Relaxed surfaces of WS4K2 (Pnma)

Miller indices refer to the conventional cell with roughly a = 9.2 Å, b = 6.8 Å, c = 11.9 Å. A slab's termination, or an adsorbate's site, needn't be the most stable one. Unless it was free, the lattice is the bulk crystal's, which may come from another functional.

A (001) slab (8 K, 16 S and 4 W atoms), relaxed in r2SCAN+rVV10:
28
Lattice="6.7466 0 0 0 9.1997 0 0 0 25.3959" pbc="T T F"
K 1.687 4.065 7.737
S 0.065 1.375 8.004
S 3.308 1.375 8.004
S 1.687 7.123 8.23
S 5.06 4.529 8.37
K 5.06 7.823 8.448
W 5.06 2.366 8.836
W 1.687 6.847 10.41
S 5.06 2.029 11.007
S 1.687 4.716 10.974
K 1.687 1.454 11.051
S 3.429 7.832 11.278
S 6.691 7.832 11.278
K 5.06 5.03 11.678
K 5.06 0.43 13.718
S 3.429 3.232 14.118
S 6.691 3.232 14.118
K 1.687 6.054 14.344
S 1.687 0.116 14.422
S 5.06 6.629 14.389
W 1.687 2.247 14.986
W 5.06 6.966 16.559
K 5.06 3.224 16.948
S 5.06 9.129 17.025
S 1.687 2.524 17.166
S 0.065 5.974 17.392
S 3.308 5.974 17.392
K 1.687 8.665 17.659

A (010) slab (16 K, 32 S and 8 W atoms), relaxed in r2SCAN+rVV10 with the first 24 atoms held:
56
Lattice="9.1997 0 0 0 11.9599 0 0 0 29.1717" pbc="T T F"
W 6.888 0.794 12.899
S 4.754 1.313 12.899
K 1.476 1.374 12.899
K 6.075 4.606 12.899
S 0.154 4.667 12.899
W 2.288 5.186 12.899
S 2.577 7.347 12.899
K 8.756 7.908 12.899
K 4.156 10.032 12.899
S 7.177 10.593 12.899
S 5.939 7.615 14.527
S 1.339 10.325 14.527
S 7.86 1.635 14.645
S 3.261 4.345 14.645
S 2.022 1.367 16.272
K 5.044 1.928 16.272
K 0.444 4.052 16.272
S 6.622 4.613 16.272
W 6.911 6.774 16.272
S 9.046 7.292 16.272
K 3.124 7.354 16.272
S 4.446 10.647 16.272
K 7.724 10.586 16.272
W 2.312 11.166 16.272
S 6.174 7.881 7.77
S 1.574 10.059 7.77
S 1.956 1.363 9.212
S 6.556 4.617 9.212
W 6.972 6.762 9.441
W 2.372 11.178 9.441
K 3.216 7.62 9.534
K 7.816 10.32 9.534
K 4.949 2.01 9.701
K 0.349 3.97 9.701
S 9.135 7.138 9.656
S 4.536 10.802 9.656
S 7.829 1.591 11.083
S 3.229 4.389 11.083
S 5.961 7.5 11.251
S 1.361 10.44 11.251
S 7.838 1.52 17.92
S 3.239 4.46 17.92
S 5.971 7.571 18.089
S 1.371 10.369 18.089
S 4.664 1.158 19.516
S 0.064 4.822 19.516
K 8.85 7.99 19.47
K 4.25 9.95 19.47
K 1.384 1.64 19.638
K 5.983 4.34 19.638
W 6.827 0.782 19.73
W 2.227 5.198 19.73
S 2.644 7.343 19.96
S 7.244 10.597 19.96
S 7.625 1.901 21.401
S 3.025 4.079 21.401

A (210) slab (24 K, 48 S and 12 W atoms), relaxed in r2SCAN+rVV10 with the first 28 atoms held:
84
Lattice="11.9599 0 0 0 16.3309 0 0 0 28.6158" pbc="T T F"
K 10.032 4.235 12.991
K 7.908 12.4 12.991
S 4.613 0.058 13.128
S 1.367 8.224 13.128
S 4.345 6.182 13.235
S 1.635 14.347 13.235
W 11.166 8.061 13.367
W 6.774 16.226 13.367
S 7.615 1.886 13.548
S 1.313 3.898 13.485
S 10.325 10.051 13.548
S 4.667 12.063 13.485
K 7.354 7.603 14.039
K 10.586 15.769 14.039
K 4.606 3.154 14.577
K 1.374 11.319 14.577
S 1.635 0.705 15.068
S 10.647 6.859 15.131
S 4.345 8.871 15.068
S 7.292 15.024 15.131
W 0.794 2.696 15.248
W 5.186 10.861 15.248
S 7.615 4.575 15.381
S 10.325 12.74 15.381
S 10.593 2.533 15.487
S 7.347 10.698 15.487
K 1.928 6.522 15.625
K 4.052 14.687 15.625
S 9.807 1.506 7.856
S 8.133 9.672 7.856
S 1.15 2.506 8.97
S 4.83 10.671 8.97
K 7.896 6.91 9.226
K 10.044 15.076 9.226
W 10.981 2.463 9.432
W 6.959 10.629 9.432
S 10.253 4.518 9.663
S 4.598 6.553 9.707
S 7.687 12.684 9.663
S 1.382 14.718 9.707
K 7.429 2.197 10.335
K 10.511 10.362 10.335
K 1.413 5.411 10.594
K 4.567 13.576 10.594
S 4.296 3.271 11.159
S 1.684 11.437 11.159
S 10.641 1.364 11.332
S 7.299 9.53 11.332
W 5.133 5.279 11.413
W 0.847 13.444 11.413
S 10.332 7.193 11.541
S 7.608 15.359 11.541
S 7.314 5.132 11.633
S 10.626 13.298 11.633
K 1.877 1.013 11.716
K 4.103 9.178 11.716
K 7.857 1.579 16.9
K 10.083 9.744 16.9
S 4.646 5.625 16.982
S 1.334 13.79 16.982
S 1.628 3.563 17.075
S 4.352 11.729 17.075
W 6.827 5.478 17.203
W 11.113 13.643 17.203
S 4.661 1.227 17.284
S 1.319 9.392 17.284
S 7.664 7.486 17.457
S 10.276 15.651 17.457
K 10.547 5.346 18.022
K 7.393 13.511 18.022
K 1.449 0.394 18.28
K 4.531 8.56 18.28
S 7.362 4.204 18.909
S 10.578 12.369 18.909
S 1.707 6.239 18.953
S 4.273 14.404 18.953
W 5.001 0.128 19.184
W 0.979 8.293 19.184
K 4.064 3.847 19.39
K 1.916 12.012 19.39
S 7.13 0.085 19.645
S 10.81 8.251 19.645
S 3.827 1.085 20.759
S 2.153 9.25 20.759

A (102) slab (24 K, 48 S and 12 W atoms), relaxed in r2SCAN+rVV10:
84
Lattice="6.7466 0 0 0 21.9448 0 0 0 31.2967" pbc="T T F"
K 1.687 1.251 7.9
S 5.06 1.84 7.862
S 1.687 13.106 8.049
K 5.06 13.885 8.831
K 5.06 4.679 9.215
S 1.687 9.677 9.228
S 1.687 4.013 9.482
W 1.687 11.8 9.8
W 5.06 0.886 9.864
K 5.06 9.61 9.923
S 0.066 16.387 9.945
S 3.307 16.387 9.945
S 0.057 21.554 10.085
S 3.317 21.554 10.085
S 3.443 6.854 10.893
S 6.677 6.854 10.893
W 1.687 5.576 11.054
S 3.437 12.204 11.057
S 6.682 12.204 11.057
W 5.06 16.711 11.2
K 1.687 18.836 11.152
S 5.06 2.386 11.485
K 1.687 1.79 11.98
S 5.06 18.732 12.072
K 1.687 14.702 12.397
K 1.687 9.161 12.69
S 5.06 15.188 12.786
S 1.687 4.685 13.05
S 5.06 9.581 13.054
S 1.687 20.982 13.403
K 5.06 5.11 13.451
K 5.06 21.462 13.742
K 5.06 12.439 14.216
S 1.687 17.464 14.295
S 1.687 11.833 14.637
S 0.06 2.076 14.988
S 3.313 2.076 14.988
W 5.06 8.624 15.028
K 5.06 17.328 15.025
W 1.687 19.529 15.047
S 0.067 7.343 15.18
S 3.307 7.343 15.18
S 3.44 14.602 16.116
S 6.68 14.602 16.116
W 5.06 2.415 16.249
K 1.687 4.617 16.271
W 1.687 13.321 16.268
S 3.434 19.869 16.309
S 6.686 19.869 16.309
S 5.06 10.112 16.659
S 5.06 4.481 17.002
K 1.687 9.506 17.08
K 1.687 0.483 17.555
K 1.687 16.835 17.846
S 5.06 0.963 17.894
S 1.687 12.364 18.243
S 5.06 17.259 18.246
S 1.687 6.757 18.511
K 5.06 12.784 18.606
K 5.06 7.243 18.899
S 1.687 3.213 19.225
K 5.06 20.155 19.317
S 1.687 19.559 19.812
K 5.06 3.109 20.145
W 1.687 5.234 20.097
S 0.064 9.74 20.239
S 3.309 9.74 20.239
W 5.06 16.369 20.243
S 0.07 15.09 20.404
S 3.304 15.09 20.404
S 3.43 0.39 21.212
S 6.69 0.39 21.212
S 3.44 5.558 21.351
S 6.68 5.558 21.351
K 1.687 12.335 21.373
W 1.687 21.059 21.433
W 5.06 10.145 21.496
S 5.06 17.932 21.814
S 5.06 12.268 22.069
K 1.687 17.266 22.082
K 1.687 8.06 22.466
S 5.06 8.839 23.248
S 1.687 20.105 23.435
K 5.06 20.694 23.397

A (102) slab (24 K, 48 S and 12 W atoms), relaxed in r2SCAN+rVV10 with the first 36 atoms held:
84
Lattice="6.7466 0 0 0 21.9448 0 0 0 30.689" pbc="T T F"
K 1.687 14.72 12.287
K 1.687 9.102 12.49
S 5.06 15.182 12.579
S 5.06 9.556 12.794
S 1.687 4.675 12.881
S 1.687 20.994 13.096
K 5.06 5.13 13.185
K 5.06 21.456 13.388
K 5.06 12.395 13.97
S 1.687 17.502 14.022
S 1.687 11.817 14.328
S 0.059 2.014 14.704
S 3.314 2.014 14.704
K 5.06 17.41 14.696
W 5.06 8.621 14.763
W 1.687 19.574 14.75
S 0.059 7.348 14.938
S 3.314 7.348 14.938
S 3.433 14.597 15.751
S 6.687 14.597 15.751
W 5.06 2.371 15.939
W 1.687 13.324 15.926
K 1.687 4.535 15.993
S 3.433 19.931 15.985
S 6.687 19.931 15.985
S 5.06 10.128 16.361
S 5.06 4.443 16.667
K 1.687 9.549 16.719
K 1.687 0.488 17.301
K 1.687 16.815 17.504
S 5.06 0.951 17.593
S 5.06 17.27 17.808
S 1.687 12.389 17.895
S 1.687 6.763 18.11
K 5.06 12.843 18.199
K 5.06 7.225 18.402
S 5.06 1.732 7.66
S 1.687 13.162 7.855
K 5.06 19.174 8.424
K 5.06 13.776 8.586
K 5.06 4.568 9.015
S 1.687 9.726 9.013
S 1.687 4.068 9.306
W 5.06 0.755 9.596
W 1.687 11.838 9.601
K 5.06 9.549 9.687
S 0.062 16.384 9.665
S 3.312 16.384 9.665
S 0.065 21.392 9.751
S 3.309 21.392 9.751
S 3.453 6.865 10.704
S 6.667 6.865 10.704
W 1.687 5.592 10.881
S 3.439 12.229 10.859
S 6.681 12.229 10.859
W 5.06 16.653 10.956
K 1.687 18.826 10.994
S 5.06 2.225 11.258
K 1.687 1.769 11.517
S 5.06 18.697 11.747
S 1.687 3.248 18.942
K 5.06 20.176 19.172
S 1.687 19.72 19.431
K 5.06 3.119 19.695
W 1.687 5.292 19.733
S 0.066 9.716 19.83
S 3.307 9.716 19.83
W 5.06 16.353 19.808
S 0.08 15.08 19.985
S 3.294 15.08 19.985
S 3.438 0.553 20.938
S 6.682 0.553 20.938
S 3.435 5.561 21.024
S 6.685 5.561 21.024
K 1.687 12.396 21.002
W 5.06 10.107 21.088
W 1.687 21.189 21.093
S 5.06 17.877 21.383
S 5.06 12.219 21.676
K 1.687 17.377 21.674
K 1.687 8.169 22.103
K 1.687 2.771 22.266
S 5.06 8.783 22.834
S 1.687 20.212 23.029

A (001) slab (16 K, 32 S and 8 W atoms), relaxed in r2SCAN+rVV10 with the first 28 atoms held:
56
Lattice="6.7466 0 0 0 9.1997 0 0 0 37.3559" pbc="T T F"
K 5.06 0.444 13.76
S 3.433 3.261 14.053
S 6.687 3.261 14.053
K 1.687 6.075 14.314
S 5.06 6.622 14.321
S 1.687 0.154 14.375
W 1.687 2.288 14.894
W 5.06 6.911 16.482
S 5.06 9.046 17
S 1.687 2.577 17.055
K 5.06 3.124 17.062
S 0.059 5.939 17.323
S 3.314 5.939 17.323
K 1.687 8.756 17.616
K 1.687 4.156 19.74
S 0.059 1.339 20.033
S 3.314 1.339 20.033
S 1.687 7.177 20.301
K 5.06 7.724 20.294
S 5.06 4.446 20.355
W 5.06 2.312 20.874
W 1.687 6.888 22.461
K 1.687 1.476 23.042
S 5.06 2.022 23.035
S 1.687 4.754 22.98
S 3.433 7.86 23.303
S 6.687 7.86 23.303
K 5.06 5.044 23.596
K 1.687 4.05 7.705
S 0.065 1.354 7.97
S 3.308 1.354 7.97
S 1.687 7.111 8.207
S 5.06 4.506 8.344
K 5.06 7.805 8.428
W 5.06 2.341 8.806
W 1.687 6.828 10.385
S 1.687 4.694 10.936
K 1.687 1.429 11.005
S 5.06 1.993 10.975
S 3.428 7.81 11.258
S 6.692 7.81 11.258
K 5.06 5.005 11.62
K 5.06 0.406 25.736
S 3.428 3.21 26.098
S 6.692 3.21 26.098
S 1.687 0.094 26.42
K 1.687 6.029 26.351
S 5.06 6.593 26.381
W 1.687 2.228 26.971
W 5.06 6.941 28.55
K 5.06 3.205 28.928
S 5.06 9.105 29.012
S 1.687 2.512 29.149
S 0.065 5.954 29.386
S 3.308 5.954 29.386
K 1.687 8.649 29.65
